Relaxed structures from a DFT study of Mg on Al's site next to a vacancy of O in Al2O3 (R-3c)

They can include metastable forms and reference structures, such as a clean host or a free molecule. Learned potentials proposed many of the starting structures, and made any amorphous part.

A periodic cell (Al75MgO113, charge -1), relaxed in r2SCAN:
189
Lattice="4.7594 10.9914 -4.332 7.1392 -9.6175 -4.332 -11.8986 -1.3739 -4.332" pbc="T T T"
O -0.735 -1.487 -11.907
O 1.651 0.11 -11.915
O -0.92 1.375 -11.917
Al 0.002 -0.001 -11.074
Al 0.002 -2.748 -10.588
Al -2.378 1.375 -10.59
Al 2.38 1.372 -10.589
O 3.105 -2.861 -9.751
O -4.023 -1.261 -9.752
O 5.49 -1.262 -9.75
O -1.457 -0.001 -9.752
O 3.302 -0.001 -9.752
O 0.727 1.262 -9.752
O -1.652 2.862 -9.75
O -1.654 -5.384 -9.744
O -3.84 -4.114 -9.738
O 0.919 -4.125 -9.746
O -1.649 -2.859 -9.746
O 0.729 -1.264 -9.749
O -4.025 1.265 -9.749
O 5.489 1.263 -9.748
O 3.107 2.859 -9.75
O -3.84 4.127 -9.749
O 0.919 4.12 -9.746
O -1.654 5.387 -9.745
Al -4.766 -5.487 -8.898
Al -0.003 -5.5 -8.908
Al -2.378 -1.372 -8.907
Al 2.38 -1.372 -8.905
Al 7.136 -1.374 -8.903
Al -4.759 2.749 -8.908
Al 0 2.745 -8.902
Al 4.757 2.745 -8.901
Al -2.388 6.876 -8.911
Al -4.759 -8.236 -8.423
Al -2.38 -4.125 -8.423
Al 2.378 -4.123 -8.425
Al -4.765 -0.007 -8.421
Al 0.008 0.003 -8.419
Al 4.753 0.002 -8.417
Al 9.52 0.002 -8.423
Al -2.38 4.125 -8.424
Al 2.378 4.11 -8.413
Al -4.761 8.24 -8.445
O -0.921 -9.616 -7.577
O -3.11 -8.354 -7.579
O -5.495 -6.758 -7.573
O -0.728 -6.76 -7.581
O -3.302 -5.493 -7.573
O 1.458 -5.498 -7.582
O -5.491 -4.237 -7.577
O -0.729 -4.236 -7.582
O 4.025 -4.234 -7.582
O -3.101 -2.641 -7.578
O 1.648 -2.643 -7.584
O 6.411 -2.636 -7.581
O -5.646 -1.396 -7.584
O -0.92 -1.374 -7.582
O 3.843 -1.392 -7.604
O 8.596 -1.366 -7.579
O -3.109 -0.114 -7.583
O 1.654 -0.117 -7.589
O 6.409 -0.11 -7.582
O -5.476 1.49 -7.579
O -0.748 1.486 -7.601
O 4.032 1.487 -7.589
O 8.791 1.488 -7.585
O 1.45 2.741 -7.584
O 6.222 2.749 -7.584
O -3.301 2.752 -7.582
O -5.491 4.012 -7.583
O -0.734 4.011 -7.582
O 4.041 4.021 -7.602
O 8.791 4.012 -7.583
O -7.867 5.607 -7.578
O -3.111 5.606 -7.58
O 1.649 5.602 -7.58
O -5.682 6.868 -7.577
O -0.923 6.867 -7.581
O -3.11 8.133 -7.582
Al -7.146 -6.866 -6.739
Al -2.38 -6.87 -6.736
Al 2.38 -6.87 -6.738
Al -4.755 -2.753 -6.739
Al 0 -2.752 -6.742
Al 4.76 -2.747 -6.74
Al 9.517 -2.741 -6.74
Al -7.137 1.365 -6.746
Al -2.383 1.373 -6.745
Al 2.383 1.371 -6.668
Al 7.137 1.377 -6.738
Al -4.761 5.496 -6.742
Al -0.003 5.49 -6.736
Al 4.761 5.493 -6.739
Al -2.381 9.617 -6.739
Al 2.378 -9.616 -6.254
Al -4.763 -5.499 -6.253
Al -0.001 -5.501 -6.257
Al 4.758 -5.492 -6.257
Al -7.131 -1.367 -6.264
Al -2.382 -1.378 -6.258
Al 2.385 -1.374 -6.262
Al 7.134 -1.371 -6.252
Al -4.761 2.747 -6.259
Al 0 2.737 -6.257
Al 4.748 2.747 -6.255
Al -9.536 2.752 -6.264
Al -2.381 6.871 -6.259
Al 7.139 6.893 -6.255
Al 2.379 6.86 -6.25
O 3.137 0.069 -5.464
O 0.868 1.345 -5.46
O 3.118 2.665 -5.465
O 3.113 -8.133 -5.415
O 0.924 -6.873 -5.418
O 5.679 -6.868 -5.417
O -1.653 -5.608 -5.417
O 3.109 -5.608 -5.416
O 7.857 -5.593 -5.387
O -8.794 -4.004 -5.411
O -4.031 -4.014 -5.413
O 0.727 -4.017 -5.417
O 5.485 -4.009 -5.413
O -1.46 -2.755 -5.418
O 3.298 -2.757 -5.42
O -6.214 -2.747 -5.413
O -8.789 -1.477 -5.41
O -4.025 -1.49 -5.408
O 0.726 -1.495 -5.416
O 5.488 -1.485 -5.414
O -6.395 0.111 -5.39
O -1.664 0.107 -5.417
O -8.595 1.377 -5.412
O -3.838 1.374 -5.415
O 5.692 1.376 -5.419
O -6.407 2.637 -5.414
O -1.658 2.637 -5.417
O -4.032 4.232 -5.416
O 0.72 4.234 -5.416
O 5.494 4.234 -5.42
O -1.462 5.498 -5.415
O 3.3 5.49 -5.412
O 0.725 6.761 -5.417
O 5.486 6.758 -5.415
O 3.104 8.35 -5.412
O 0.921 9.619 -5.414
Al 4.766 -8.247 -4.579
Al -2.38 -4.127 -4.57
Al 2.378 -4.123 -4.572
Al -9.518 0.003 -4.577
Al -4.754 -0.002 -4.569
Al -0.008 -0.003 -4.59
Al 4.736 0.019 -4.572
Al -2.379 4.125 -4.574
Al 2.379 4.071 -4.572
Al 4.754 8.235 -4.566
Al 2.38 -6.87 -4.089
Al -4.762 -2.751 -4.089
Al -0.002 -2.751 -4.093
Al 4.752 -2.736 -4.09
Al -7.136 1.369 -4.094
Al -2.379 1.375 -4.095
Al 0.011 5.494 -4.087
Al 4.75 5.487 -4.093
Mg 2.319 1.282 -3.957
O 1.653 -5.385 -3.251
O 1.642 -2.867 -3.252
O -0.748 -1.275 -3.262
O -0.721 1.263 -3.252
O -0.924 -4.124 -3.249
O 3.837 -4.119 -3.25
O -3.112 -2.864 -3.246
O -5.485 -1.266 -3.242
O 4.025 -1.263 -3.249
O -3.301 0.002 -3.248
O 4.135 1.24 -3.213
O -5.486 1.264 -3.242
O -3.11 2.857 -3.249
O 1.611 2.954 -3.21
O -0.934 4.131 -3.246
O 3.843 4.12 -3.247
O 1.652 5.42 -3.248
Al 2.313 -1.298 -2.47
Al -2.384 -1.377 -2.405
Al 0.001 2.761 -2.407
Al 0.022 -0.015 -1.951
O 0.906 -1.384 -1.058
O -1.645 -0.114 -1.09
O 0.732 1.487 -1.091
